Relaxed structures from a DFT study of BF3 adsorbed on AlN(0001), with NH2 on three in four of the top Al atoms and NH3 on the rest

They can include metastable forms and reference structures, such as a clean host or a free molecule. Learned potentials proposed many of the starting structures, and made any amorphous part.

A slab (Al48BF3H36N60), relaxed in r2SCAN+rVV10 with the first 57 atoms held:
148
Lattice="10.7517 0 0 -5.3759 9.3113 0 0 0 29" pbc="T T F"
H 1.787 0.009 5
H -0.886 1.552 5
H 1.786 3.095 5
H 7.163 3.113 5
H 4.49 4.656 5
H 1.787 6.216 5
H 7.163 6.199 5
H -0.885 7.759 5
H 1.787 9.303 5
N 7.169 0.002 6.022
N 4.48 1.552 6.023
N 9.854 1.552 6.022
N 1.793 3.106 6.022
N 7.169 3.103 6.022
N -0.896 4.656 6.023
N 4.478 4.656 6.022
N -3.583 6.209 6.023
N 1.793 6.206 6.022
N -0.897 7.76 6.023
N 4.48 7.759 6.023
N -3.583 9.31 6.023
Al 3.621 0.063 6.587
Al 0.896 1.552 6.617
Al 6.199 1.552 6.587
Al 3.62 3.041 6.587
Al -1.755 3.167 6.587
Al 0.823 4.656 6.587
Al 6.272 4.656 6.617
Al -1.755 6.144 6.587
Al 3.62 6.271 6.587
Al 0.896 7.76 6.617
Al 6.199 7.759 6.587
Al 3.621 9.248 6.587
N 3.584 0 8.482
N 8.96 0 8.482
N 0.896 1.552 8.482
N 6.272 1.552 8.482
N -1.792 3.104 8.482
N 3.584 3.104 8.482
N 0.896 4.656 8.482
N 6.272 4.656 8.482
N -1.792 6.207 8.482
N 3.584 6.207 8.482
N -4.48 7.759 8.482
N 0.896 7.759 8.482
Al 1.792 0 9.07
Al 7.168 0 9.07
Al -0.896 1.552 9.07
Al 4.48 1.552 9.07
Al 1.792 3.104 9.07
Al 7.168 3.104 9.07
Al -0.896 4.656 9.07
Al 4.48 4.656 9.07
Al -3.584 6.207 9.07
Al 1.792 6.207 9.07
Al -0.896 7.759 9.07
Al 4.48 7.759 9.07
N 1.791 0.006 10.946
N 7.164 6.202 10.946
N -0.891 7.757 10.946
N -0.891 1.556 10.95
N 4.48 1.552 10.958
N 1.791 3.103 10.952
N 7.166 3.105 10.953
N -0.895 4.654 10.958
N 4.483 4.654 10.954
N 1.791 6.21 10.951
N 4.478 7.76 10.951
N 1.786 9.31 10.951
Al 8.957 0.006 11.556
Al 0.898 1.555 11.583
Al 6.273 1.552 11.57
Al 3.579 3.104 11.57
Al 8.958 3.1 11.564
Al 0.901 4.657 11.571
Al 6.272 4.655 11.578
Al -1.796 6.211 11.557
Al 3.582 6.206 11.562
Al -4.476 7.761 11.552
Al 0.896 7.757 11.582
Al -1.793 9.304 11.558
N 8.957 0.007 13.428
N -1.801 6.209 13.431
N 3.59 6.208 13.445
N -4.476 7.759 13.424
N -1.79 9.298 13.434
N 0.901 1.556 13.459
N 6.273 1.561 13.462
N 3.578 3.101 13.457
N 8.953 3.102 13.456
N 6.275 4.648 13.462
N 0.896 4.662 13.457
N 0.898 7.756 13.459
Al 4.466 1.541 14.001
Al -0.905 4.659 13.992
Al 4.485 7.771 13.978
Al 9.859 1.542 14.085
Al 1.781 3.106 14.096
Al 7.182 3.11 14.063
Al 4.477 4.655 14.063
Al 1.801 6.215 14.088
Al 7.163 6.209 14.063
Al -0.893 7.747 14.067
Al -3.585 9.308 14.06
Al 1.799 9.307 14.074
N 1.87 0.046 15.916
N 4.371 1.349 15.94
N -0.809 1.454 15.912
N 1.679 3.14 15.939
N 4.522 4.506 15.897
N -0.884 4.723 15.917
N 7.068 6.222 15.905
N 1.951 6.287 15.927
N -0.843 7.596 15.919
N 4.553 7.84 15.909
N 1.69 9.267 15.916
H 6.639 1.942 15.97
N 6.894 2.932 15.987
H 5.966 3.434 15.971
H 3.454 0.862 16.135
H 5.143 0.732 16.235
H -0.072 4.191 16.248
H -0.793 5.737 16.159
H 5.398 7.334 16.222
H 1.811 8.294 16.201
H 4.611 8.845 16.173
H 1.049 0.512 16.295
H -0.092 2.086 16.26
H 3.755 4.028 16.347
H 2.687 5.727 16.334
H 3.709 7.431 16.311
H -0.031 8.058 16.314
H 1.86 3.998 16.437
H -1.698 4.383 16.427
H 6.843 5.358 16.373
H -2.863 6.537 16.406
H -1.622 7.985 16.436
H -3.519 8.443 16.354
H 9.151 1.597 16.521
H 4.429 2.188 16.509
H 1.94 2.358 16.522
H 7.645 0.479 16.557
H 4.916 5.166 16.552
H 1.165 6.313 16.56
B 7.201 3.056 17.562
F 7.855 4.254 17.847
F 7.986 1.978 17.963
F 5.963 3.012 18.193

A slab (Al48BF3H36N60), relaxed in r2SCAN+rVV10 with the first 57 atoms held:
148
Lattice="10.7517 0 0 -5.3759 9.3113 0 0 0 29" pbc="T T F"
H 1.787 0.009 5
H -0.886 1.552 5
H 1.786 3.095 5
H 7.163 3.113 5
H 4.49 4.656 5
H 1.787 6.216 5
H 7.163 6.199 5
H -0.885 7.759 5
H 1.787 9.303 5
N 7.169 0.002 6.022
N 4.48 1.552 6.023
N 9.854 1.552 6.022
N 1.793 3.106 6.022
N 7.169 3.103 6.022
N -0.896 4.656 6.023
N 4.478 4.656 6.022
N -3.583 6.209 6.023
N 1.793 6.206 6.022
N -0.897 7.76 6.023
N 4.48 7.759 6.023
N -3.583 9.31 6.023
Al 3.621 0.063 6.587
Al 0.896 1.552 6.617
Al 6.199 1.552 6.587
Al 3.62 3.041 6.587
Al -1.755 3.167 6.587
Al 0.823 4.656 6.587
Al 6.272 4.656 6.617
Al -1.755 6.144 6.587
Al 3.62 6.271 6.587
Al 0.896 7.76 6.617
Al 6.199 7.759 6.587
Al 3.621 9.248 6.587
N 3.584 0 8.482
N 8.96 0 8.482
N 0.896 1.552 8.482
N 6.272 1.552 8.482
N -1.792 3.104 8.482
N 3.584 3.104 8.482
N 0.896 4.656 8.482
N 6.272 4.656 8.482
N -1.792 6.207 8.482
N 3.584 6.207 8.482
N -4.48 7.759 8.482
N 0.896 7.759 8.482
Al 1.792 0 9.07
Al 7.168 0 9.07
Al -0.896 1.552 9.07
Al 4.48 1.552 9.07
Al 1.792 3.104 9.07
Al 7.168 3.104 9.07
Al -0.896 4.656 9.07
Al 4.48 4.656 9.07
Al -3.584 6.207 9.07
Al 1.792 6.207 9.07
Al -0.896 7.759 9.07
Al 4.48 7.759 9.07
N -0.891 1.548 10.949
N 7.171 3.109 10.949
N 4.486 4.65 10.949
N 1.789 6.213 10.949
N 7.165 6.205 10.949
N -0.893 7.757 10.95
N 1.787 9.31 10.949
N 1.792 0.006 10.952
N 4.482 1.552 10.959
N 1.79 3.102 10.95
N -0.894 4.656 10.958
N 4.48 7.759 10.953
Al 8.953 0.001 11.562
Al 0.895 1.553 11.578
Al 6.281 1.558 11.567
Al 3.581 3.106 11.563
Al 8.962 3.097 11.564
Al 0.902 4.66 11.558
Al 6.275 4.655 11.582
Al -1.798 6.212 11.566
Al 3.584 6.2 11.555
Al -4.476 7.761 11.562
Al 0.894 7.763 11.583
Al -1.79 9.305 11.563
N -1.775 3.092 13.444
N 0.906 4.661 13.448
N -1.8 6.205 13.448
N 3.588 6.194 13.427
N -4.478 7.768 13.441
N -1.785 9.304 13.445
N 3.572 9.305 13.441
N 0.899 1.563 13.46
N 6.282 1.57 13.45
N 3.567 3.101 13.452
N 6.275 4.655 13.458
N 0.893 7.765 13.459
Al 4.484 1.546 13.982
Al 1.773 3.118 14.046
Al -0.889 4.654 13.977
Al 4.476 7.751 13.977
Al 1.799 0.001 14.069
Al 7.158 0.006 14.082
Al 9.861 1.529 14.077
Al 7.189 3.122 14.086
Al 4.485 4.653 14.07
Al 1.806 6.223 14.076
Al 7.157 6.211 14.087
Al -0.895 7.75 14.088
N 1.895 0.138 15.898
N 7.009 0.054 15.926
N 9.915 1.335 15.9
N 4.615 1.556 15.921
N 7.372 3.261 15.918
N 4.582 4.508 15.913
N -0.894 4.727 15.9
N 7.012 6.314 15.923
N 1.874 6.367 15.903
N -0.875 7.622 15.931
N 4.425 7.671 15.902
H 2.051 1.916 15.961
N 2.022 2.972 15.981
H 3.008 3.248 15.968
H 5.437 0.961 16.145
H 4.781 2.532 16.221
H -1.829 4.391 16.18
H 5.42 5.003 16.211
H -0.784 5.723 16.16
H 5.187 7.061 16.222
H 3.501 7.267 16.166
H 9.068 1.012 16.345
H 0.995 6.726 16.265
H 4.552 8.612 16.281
H 7.281 0.879 16.441
H 3.809 1.205 16.43
H 8.058 2.67 16.369
H -0.217 4.184 16.43
H -3.625 7.222 16.352
H -1.724 7.409 16.432
H -2.766 8.999 16.448
H 1.059 0.273 16.452
H 6.59 3.399 16.541
H 2.106 5.592 16.509
H 7.362 5.594 16.537
H -0.306 8.257 16.473
H 1.882 8.541 16.457
H -0.367 1.945 16.556
H 3.864 4.822 16.553
B 1.766 3.167 17.554
F 0.396 3.122 17.844
F 2.291 4.392 17.958
F 2.428 2.126 18.19
